Relaxed crystal structures

Zr2Ta2C3N (R-3m), relaxed in r2SCAN:
{"group": "R-3m", "cell": {"a": 3.218, "c": 31.536}, "sites": [["Zr", "6c", 0, 0, 0.3771], ["Ta", "6c", 0, 0, 0.1263], ["C", "6c", 0, 0, 0.2468], ["C", "3b", 0, 0, 0.5], ["N", "3a", 0, 0, 0]]}

Zr3Ta6C7 (P-31m), relaxed in r2SCAN:
{"group": "P-31m", "cell": {"a": 5.521, "c": 7.847}, "sites": [["Zr", "1b", 0, 0, 0.5], ["Zr", "2d", "1/3", "2/3", 0.5], ["Ta", "6k", 0.3207, 0, 0.1665], ["C", "6k", 0.6686, 0, 0.3161], ["C", "1a", 0, 0, 0]]}

Zr3Ta6C7 (P-31m), relaxed in PBEsol:
{"group": "P-31m", "cell": {"a": 5.487, "c": 7.792}, "sites": [["Zr", "1b", 0, 0, 0.5], ["Zr", "2d", "1/3", "2/3", 0.5], ["Ta", "6k", 0.3215, 0, 0.1665], ["C", "6k", 0.6685, 0, 0.3166], ["C", "1a", 0, 0, 0]]}

Zr2TaWC4 (R-3m), relaxed in r2SCAN:
{"group": "R-3m", "cell": {"a": 3.209, "c": 31.59}, "sites": [["W", "3a", 0, 0, 0], ["Ta", "3b", 0, 0, 0.5], ["Zr", "6c", 0, 0, 0.2512], ["C", "6c", 0, 0, 0.3712], ["C", "6c", 0, 0, 0.1268]]}

Zr4Ta9C11 (P-1), relaxed in r2SCAN:
{"group": "P-1", "cell": {"a": 5.526, "b": 5.553, "c": 10.1, "alpha": 100.59, "beta": 90.17, "gamma": 98.95}, "sites": [["Zr", "2i", 0.7023, 0.1521, 0.1122], ["Zr", "2i", 0.5397, 0.2336, 0.4304], ["Ta", "2i", 0.2314, 0.3883, 0.0277], ["Ta", "2i", 0.1546, 0.8998, 0.1915], ["Ta", "2i", 0.6308, 0.719, 0.2719], ["Ta", "2i", 0.0602, 0.4616, 0.3478], ["Ta", "1b", 0, 0, 0.5], ["C", "1a", 0, 0, 0], ["C", "2i", 0.4618, 0.7602, 0.08], ["C", "2i", 0.9283, 0.5449, 0.1541], ["C", "2i", 0.8555, 0.0734, 0.3077], ["C", "2i", 0.3033, 0.8374, 0.3806], ["C", "2i", 0.7809, 0.6167, 0.4598]]}

Zr4Ta9CuC11 (P1), no spin, relaxed in r2SCAN:
{"group": "P1", "cell": {"a": 5.574, "b": 5.619, "c": 10.236, "alpha": 100.69, "beta": 90.37, "gamma": 99.13}, "sites": [["Cu", "1a", 0.3729, 0.3105, 0.2273], ["Zr", "1a", 0.7163, 0.1431, 0.1084], ["Zr", "1a", 0.2981, 0.8472, 0.8858], ["Zr", "1a", 0.5407, 0.2323, 0.4382], ["Zr", "1a", 0.4552, 0.7669, 0.5706], ["Ta", "1a", 0.2348, 0.3895, 0.0169], ["Ta", "1a", 0.7709, 0.6078, 0.9723], ["Ta", "1a", 0.1558, 0.8852, 0.1912], ["Ta", "1a", 0.8461, 0.102, 0.8077], ["Ta", "1a", 0.6324, 0.7239, 0.2735], ["Ta", "1a", 0.3681, 0.2784, 0.7273], ["Ta", "1a", 0.0481, 0.4676, 0.3545], ["Ta", "1a", 0.9394, 0.5391, 0.6526], ["Ta", "1a", -0.0038, 0.0008, 0.502], ["C", "1a", 0.0032, -0.0087, -0.0051], ["C", "1a", 0.4639, 0.7582, 0.0775], ["C", "1a", 0.5407, 0.2375, 0.9173], ["C", "1a", 0.9251, 0.54, 0.1532], ["C", "1a", 0.0691, 0.4559, 0.8414], ["C", "1a", 0.8569, 0.0749, 0.3098], ["C", "1a", 0.1426, 0.9262, 0.6923], ["C", "1a", 0.301, 0.8383, 0.3826], ["C", "1a", 0.6961, 0.1604, 0.6225], ["C", "1a", 0.7749, 0.6213, 0.4648], ["C", "1a", 0.2156, 0.384, 0.5427]]}

Zr3TaBN3 (Cmcm), relaxed in r2SCAN:
{"group": "Cmcm", "cell": {"a": 3.247, "b": 36.392, "c": 3.219}, "sites": [["Ta", "4c", 0, 0.0347, 0.25], ["N", "4c", 0, 0.0944, 0.25], ["Zr", "4c", 0, 0.155, 0.25], ["N", "4c", 0, 0.2168, 0.25], ["Zr", "4c", 0, 0.28, 0.25], ["N", "4c", 0, 0.345, 0.25], ["Zr", "4c", 0, 0.4099, 0.25], ["B", "4c", 0, 0.485, 0.25]]}

Zr2Ta2C3N (I4/mmm), relaxed in r2SCAN:
{"group": "I4/mmm", "cell": {"a": 4.539, "c": 9.186}, "sites": [["Zr", "4c", 0, 0.5, 0], ["Ta", "4e", 0, 0, 0.2622], ["C", "2b", 0, 0, 0.5], ["C", "4d", 0, 0.5, 0.25], ["N", "2a", 0, 0, 0]]}

Zr4Ta9C11 (P-3m1), relaxed in r2SCAN:
{"group": "P-3m1", "cell": {"a": 3.194, "c": 33.654}, "sites": [["Zr", "2d", "1/3", "2/3", 0.0789], ["Zr", "2c", 0, 0, 0.238], ["Ta", "1a", 0, 0, 0], ["Ta", "2d", "1/3", "2/3", 0.8411], ["Ta", "2d", "1/3", "2/3", 0.3154], ["Ta", "2c", 0, 0, 0.388], ["Ta", "2d", "1/3", "2/3", 0.4612], ["C", "2d", "1/3", "2/3", 0.9625], ["C", "2c", 0, 0, 0.1214], ["C", "2d", "1/3", "2/3", 0.1958], ["C", "2d", "1/3", "2/3", 0.7188], ["C", "2d", "1/3", "2/3", 0.5767], ["C", "1b", 0, 0, 0.5]]}

Zr4Ta9C11 (P1), relaxed in r2SCAN:
{"group": "P1", "cell": {"a": 5.544, "b": 5.535, "c": 10.156, "alpha": 100.93, "beta": 89.89, "gamma": 99.39}, "sites": [["Zr", "1a", 0.1571, 0.9147, 0.1949], ["Zr", "1a", 0.0597, 0.4603, 0.3476], ["Zr", "1a", 0.9364, 0.5442, 0.6584], ["Zr", "1a", -0.0002, 0.002, 0.5035], ["Ta", "1a", 0.8486, 0.1004, 0.8096], ["Ta", "1a", 0.2341, 0.3936, 0.0301], ["Ta", "1a", 0.7701, 0.6047, 0.9718], ["Ta", "1a", 0.7087, 0.1396, 0.1044], ["Ta", "1a", 0.2914, 0.8556, 0.8956], ["Ta", "1a", 0.6218, 0.7148, 0.2695], ["Ta", "1a", 0.3782, 0.286, 0.736], ["Ta", "1a", 0.543, 0.2332, 0.4421], ["Ta", "1a", 0.4577, 0.768, 0.5685], ["C", "1a", -0.0021, 0.0004, -0.0023], ["C", "1a", 0.4683, 0.7654, 0.0753], ["C", "1a", 0.5382, 0.2303, 0.9252], ["C", "1a", 0.916, 0.5339, 0.1497], ["C", "1a", 0.0823, 0.4619, 0.8523], ["C", "1a", 0.8282, 0.0735, 0.3056], ["C", "1a", 0.164, 0.9316, 0.7011], ["C", "1a", 0.3218, 0.8473, 0.3892], ["C", "1a", 0.6824, 0.1537, 0.6212], ["C", "1a", 0.7552, 0.6108, 0.4598], ["C", "1a", 0.2428, 0.3931, 0.5469]]}
